Relaxed structures from a DFT study of vanadium (V, which isn't a vacancy) on Zn's site in ZnO (P63mc)

They can include metastable forms, forms that only their symmetry keeps from distorting, and reference structures, such as a clean host or a free molecule. Many lattices were held, and may come from another functional. Learned potentials proposed many of the starting structures, and made any amorphous part.

A supercell with the defect (70 O, 1 V and 69 Zn atoms, charge +2, net moment 1 μB), relaxed in HSE06:
140
Lattice="0 11.2078 -5.2115 8.0885 -8.4059 -5.2115 -8.0885 -8.4059 -5.2115" pbc="T T T"
O -0.022 -9.335 -13.663
O -0.004 -3.739 -13.651
Zn 3.236 -1.867 -13.054
Zn 0.003 -7.467 -13.027
Zn -1.623 -4.67 -13.04
Zn 1.609 -4.675 -13.033
Zn -3.237 -1.867 -13.025
Zn -0.012 -1.872 -13.035
O -0.003 -13.073 -11.052
O -1.636 -10.277 -11.07
O 1.61 -10.278 -11.052
O -3.251 -7.487 -11.063
O -0.014 -7.477 -11.051
O -1.63 -4.679 -11.061
O -3.24 -1.869 -11.054
O -1.625 0.939 -11.055
O 3.235 -7.478 -11.048
O 1.615 -4.673 -11.029
O -0.004 -1.868 -11.035
O 3.235 -1.874 -11.024
O -4.853 0.934 -11.042
O 1.616 0.937 -11.042
O 4.854 0.937 -11.042
Zn 3.235 -3.757 -10.524
Zn 1.603 -0.925 -10.52
Zn 4.868 -0.925 -10.519
Zn 0.004 -14.943 -10.425
Zn -1.606 -12.147 -10.411
Zn 1.617 -12.143 -10.417
Zn 0.004 -9.342 -10.425
Zn 1.613 -6.56 -10.438
Zn -1.622 -6.536 -10.421
Zn -3.243 -3.735 -10.425
Zn -0.023 -3.746 -10.443
Zn -4.853 -0.935 -10.417
Zn -1.635 -0.925 -10.436
Zn -6.467 1.872 -10.414
Zn -3.239 1.872 -10.413
Zn -0.014 1.879 -10.439
Zn 3.235 1.886 -10.445
Zn 6.485 1.878 -10.439
O -3.252 -9.343 -8.468
O 1.625 -6.527 -8.453
O 4.846 -6.527 -8.453
O 0.005 -3.729 -8.456
O 6.467 -3.729 -8.456
O -1.596 -0.929 -8.452
O 0.009 1.852 -8.455
O 3.236 1.87 -8.46
O 6.461 1.851 -8.455
O 1.619 4.676 -8.455
O 4.852 4.676 -8.454
O -1.624 -12.137 -8.443
O 1.612 -12.142 -8.425
O -0.009 -9.339 -8.449
O 3.235 -9.341 -8.445
O -4.853 -6.534 -8.439
O -1.622 -6.539 -8.449
O -6.471 -3.731 -8.447
O -3.235 -3.73 -8.447
O 3.237 -3.599 -8.361
O 1.77 -0.983 -8.414
O 4.702 -0.985 -8.417
O -4.853 -0.933 -8.441
O -6.474 1.867 -8.435
O -3.232 1.867 -8.435
O -4.853 4.666 -8.42
O -1.613 4.667 -8.44
Zn -4.853 -10.272 -7.79
Zn -1.625 -10.27 -7.816
Zn 1.612 -10.265 -7.829
Zn 4.858 -10.265 -7.829
Zn -3.24 -7.469 -7.807
Zn -0.007 -7.474 -7.826
Zn 3.235 -7.48 -7.826
Zn -4.853 -4.662 -7.805
Zn -1.637 -4.676 -7.818
Zn 1.549 -4.712 -7.804
Zn 4.923 -4.712 -7.803
Zn -6.468 -1.866 -7.819
Zn -3.239 -1.865 -7.819
Zn -0.059 -1.899 -7.81
V 3.235 -1.876 -7.848
Zn 6.528 -1.898 -7.81
Zn -4.853 0.933 -7.817
Zn -1.62 0.939 -7.815
Zn 1.621 1.01 -7.803
Zn 4.85 1.008 -7.804
Zn -3.227 3.731 -7.822
Zn 0.005 3.737 -7.828
Zn 3.236 3.756 -7.822
Zn -1.606 6.534 -7.824
Zn 1.619 6.539 -7.814
O 3.235 -1.886 -6.03
O 1.618 -4.659 -5.852
O 4.852 -4.659 -5.851
O 0.018 -1.871 -5.859
O -6.469 -7.473 -5.834
O -3.237 -7.473 -5.834
O -0.001 -7.465 -5.848
O 3.235 -7.459 -5.849
O 6.472 -7.466 -5.847
O -4.853 -4.67 -5.824
O -1.615 -4.667 -5.841
O -3.228 -1.871 -5.84
O -1.604 0.929 -5.839
O 1.633 0.92 -5.85
O -3.233 3.733 -5.817
O 0.012 3.727 -5.849
O 3.235 3.729 -5.849
O -1.614 6.538 -5.825
O 1.622 6.537 -5.842
O 0.007 9.344 -5.843
Zn -4.853 -6.539 -5.202
Zn -1.622 -6.537 -5.213
Zn 1.612 -6.545 -5.215
Zn 4.859 -6.546 -5.215
Zn 3.235 -3.81 -5.188
Zn -3.235 -3.737 -5.206
Zn -0.012 -3.741 -5.2
Zn -4.854 -0.944 -5.219
Zn -1.622 -0.936 -5.213
Zn 1.572 -0.91 -5.194
Zn 4.897 -0.911 -5.194
Zn -3.231 1.847 -5.226
Zn 0.004 1.87 -5.209
Zn 3.236 1.883 -5.191
Zn -1.595 4.66 -5.231
Zn 1.625 4.671 -5.213
Zn 0.017 7.48 -5.224
O 3.235 -3.72 -3.254
O 1.634 -0.938 -3.256
O -3.23 -3.736 -3.215
O 0.006 -3.731 -3.232
O -1.609 -0.933 -3.237
O 0.005 1.867 -3.236
Zn 0.007 -1.865 -2.604
Zn -1.611 0.932 -2.614
Zn 1.623 0.937 -2.595
Zn 0.02 3.73 -2.606
